Relaxed surfaces of GeSc5Nb18S36 (P312)

Miller indices refer to the conventional cell with roughly a = 5.8 Å, c = 38.9 Å. A slab's termination, or an adsorbate's site, needn't be the most stable one. Unless it was free, the lattice is the bulk crystal's, which may come from another functional.

A (2-1-12) slab (4 Ge, 72 Nb, 144 S and 20 Sc atoms), relaxed in r2SCAN+rVV10:
240
Lattice="10.0297 0 0 0 39.3549 0 0 0 26.8336" pbc="T T F"
S 1.641 13.825 7.432
S 8.37 13.76 7.479
S 5.052 13.856 7.458
Nb 0.066 8.777 7.882
Nb 3.378 8.768 7.924
Nb 6.599 8.787 7.892
S 1.722 16.88 7.875
S 5.034 16.939 7.946
S 8.344 16.854 7.908
S 3.383 0.698 8.225
S 6.618 0.774 8.188
Sc 0.016 12.18 8.232
S 0.017 0.722 8.333
S 5.012 7.031 8.341
S 1.702 7.05 8.328
S 8.345 7.104 8.259
Nb 3.402 15.16 8.624
Nb 6.699 15.212 8.64
Nb 9.992 15.264 8.644
S 8.348 10.304 8.708
S 3.304 3.725 8.788
S 6.715 3.747 8.757
S 0.007 3.793 8.85
S 1.708 10.328 8.779
S 5.01 10.352 8.8
Ge 5.04 38.558 8.89
Nb 8.306 34.81 8.983
Nb 1.754 34.861 8.98
Nb 4.985 34.917 9.027
Sc 3.348 18.233 9.097
S 0.076 33.102 9.203
S 3.365 33.11 9.328
S 6.581 33.098 9.256
S 8.339 26.445 9.433
S 1.639 26.561 9.384
S 5.01 26.554 9.426
Nb 8.402 2.034 9.507
Nb 1.662 2.074 9.519
Nb 4.965 2.138 9.48
S 8.307 29.395 9.473
Nb 3.418 21.564 9.822
Nb 6.684 21.56 9.825
Nb 9.983 21.556 9.815
S 1.682 29.637 9.827
Sc 8.345 5.15 9.941
S 5.002 29.675 9.878
S 10.026 36.292 9.859
S 6.727 36.333 10.008
S 3.305 36.357 10.042
Sc 8.362 31.695 10.124
S 8.339 19.82 10.233
S 1.68 19.86 10.151
Sc 0.011 24.886 10.16
S 3.333 13.364 10.337
S 6.711 13.384 10.333
S 5.049 19.817 10.257
Nb 1.649 8.412 10.445
Nb 5.039 8.404 10.446
S 0.006 13.412 10.37
Nb 8.361 8.422 10.451
Nb 3.367 27.939 10.581
Nb 6.62 27.884 10.564
Nb 10.007 27.949 10.573
S 1.691 23.068 10.659
S 5.048 23.108 10.742
S 3.353 16.439 10.808
S 0.027 16.494 10.802
S 6.677 16.472 10.789
S 8.335 23.074 10.763
Sc 5.025 11.63 11.045
Sc 3.326 31.085 10.998
S 1.677 0.217 11.177
S 5.019 0.212 11.181
S 8.325 0.206 11.193
S 0 6.721 11.221
S 6.691 6.718 11.234
S 3.336 6.751 11.187
Nb 1.68 14.786 11.535
Nb 5.023 14.786 11.542
Nb 8.363 14.784 11.542
Nb 0.027 34.33 11.5
Nb 6.683 34.342 11.519
Nb 3.303 34.357 11.553
S 1.644 3.323 11.66
S 5.035 3.328 11.659
S 8.341 3.297 11.687
S 3.33 9.814 11.678
S 6.711 9.811 11.696
S 10.024 9.823 11.662
Sc 8.358 17.936 11.991
Ge 10.008 37.888 11.976
S 0.006 26.149 12.308
S 3.321 26.134 12.281
S 6.698 26.124 12.287
S 1.658 32.622 12.29
S 5.003 32.635 12.275
Nb 3.341 1.605 12.352
Nb 6.68 1.62 12.4
Nb 10.015 1.647 12.395
Nb 1.673 21.164 12.38
Nb 5.014 21.161 12.4
Nb 8.373 21.172 12.407
S 8.36 32.652 12.35
S 3.341 29.223 12.748
S 6.697 29.236 12.694
S 10.014 29.261 12.711
S 5.016 35.697 12.733
S 8.38 35.704 12.749
Sc 3.33 4.84 12.762
S 1.633 35.721 12.77
Sc 5.007 24.37 12.994
S 0.032 19.468 13.147
S 3.333 19.467 13.125
S 5.039 12.939 13.238
S 1.691 12.95 13.202
S 8.331 12.954 13.224
S 6.678 19.467 13.167
Nb 0.001 7.966 13.366
Nb 3.347 7.991 13.375
Nb 6.68 7.964 13.372
Nb 8.362 27.529 13.459
Nb 1.665 27.557 13.462
Nb 5.016 27.555 13.468
S 0.025 22.582 13.595
S 3.316 22.566 13.609
S 6.705 22.571 13.632
S 1.663 16.054 13.667
S 5.047 16.053 13.686
S 8.347 16.054 13.709
Sc 10.022 11.15 13.84
S 1.682 6.284 14.139
S 4.999 6.26 14.123
S 8.356 6.298 14.086
Sc 8.345 30.681 14.071
S 0.001 39.179 14.101
S 3.365 39.172 14.085
S 6.648 39.154 14.064
Nb 3.358 14.349 14.426
Nb 0 14.36 14.434
Nb 1.665 33.901 14.434
Nb 5 33.874 14.439
S 3.345 2.869 14.483
S 6.673 2.899 14.544
S 1.683 9.397 14.546
S 5.021 9.372 14.525
Nb 6.687 14.356 14.454
Nb 8.356 33.916 14.481
S 10.018 2.886 14.558
S 8.336 9.387 14.553
Sc 3.343 17.584 14.843
Ge 4.993 36.988 14.858
S 1.696 25.71 15.138
S 3.327 32.223 15.147
S 5.009 25.698 15.171
S 8.345 25.707 15.156
S 0.02 32.192 15.174
S 6.658 32.198 15.174
Nb 1.668 1.179 15.315
Nb 5.042 1.19 15.334
Nb 8.318 1.164 15.28
Nb 0.008 20.734 15.292
Nb 3.348 20.737 15.292
Nb 6.695 20.734 15.298
S 1.676 28.802 15.6
S 5.015 28.8 15.612
S 8.35 28.77 15.646
S 3.31 35.314 15.641
S 0.004 35.308 15.653
S 6.692 35.303 15.657
Sc 8.341 4.436 15.835
Sc 0.011 23.89 15.789
S 1.663 19.048 16.044
S 5.042 19.027 16.032
S 8.367 19.081 16.025
S 0.033 12.413 16.092
S 3.32 12.447 16.071
S 6.706 12.453 16.175
Nb 1.605 7.637 16.269
Nb 4.992 7.571 16.26
Nb 8.382 7.582 16.253
Nb 0.024 27.117 16.388
Nb 3.346 27.099 16.382
Nb 6.664 27.109 16.389
S 1.697 22.137 16.501
S 5.021 22.109 16.463
S 8.348 22.157 16.497
S 0.034 15.704 16.576
S 3.324 15.7 16.601
Sc 3.347 3.825 16.71
Sc 5.026 10.635 16.674
S 6.695 15.661 16.683
S 1.712 38.543 16.825
S 8.319 38.519 16.791
Sc 3.33 30.371 16.892
S 10.016 5.846 16.956
S 6.696 5.884 17.006
Nb 1.669 13.961 17.009
Nb 4.968 13.965 17.019
Nb 8.433 13.957 17.012
S 5.011 38.583 16.975
Nb 6.677 33.447 17.314
Nb 3.387 33.487 17.327
S 3.292 6.126 17.36
S 6.654 8.96 17.449
S 10.025 8.967 17.407
S 3.324 9.076 17.401
Nb 9.98 33.382 17.354
S 8.38 2.411 17.506
S 1.566 2.423 17.578
S 5.091 2.419 17.631
Sc 8.362 17.288 17.736
Nb 9.999 0.603 17.806
Nb 3.291 0.711 17.85
Nb 6.769 0.66 17.853
Ge 0.025 36.317 17.944
S 10.025 25.169 18.033
S 5.022 31.728 17.984
S 8.319 31.796 18.046
S 3.333 25.217 18.125
S 6.723 25.193 18.054
S 1.7 31.774 18.077
Nb 1.684 20.308 18.193
Nb 4.977 20.257 18.19
Nb 8.417 20.361 18.209
S 6.717 28.47 18.506
S 10.027 28.49 18.493
S 5.032 34.799 18.501
Sc 5.031 23.341 18.602
S 3.33 28.416 18.574
S 1.603 34.747 18.645
S 8.397 34.823 18.609
S 0.019 18.581 18.888
S 3.329 18.667 18.926
Nb 1.584 26.734 18.941
Nb 8.393 26.752 18.909
S 6.737 18.641 18.959
Nb 5.081 26.744 18.952
S 0.037 21.665 19.376
S 6.656 21.695 19.402
S 3.355 21.76 19.354
